Relaxed crystal structures

Y5Al2Te2 (Cmce), relaxed in r2SCAN:
{"group": "Cmce", "cell": {"a": 15.479, "b": 8.001, "c": 7.97}, "sites": [["Y", "4a", 0, 0, 0], ["Y", "16g", 0.1299, 0.1691, 0.3312], ["Al", "8f", 0, 0.122, 0.6207], ["Te", "8d", 0.2049, 0, 0]]}
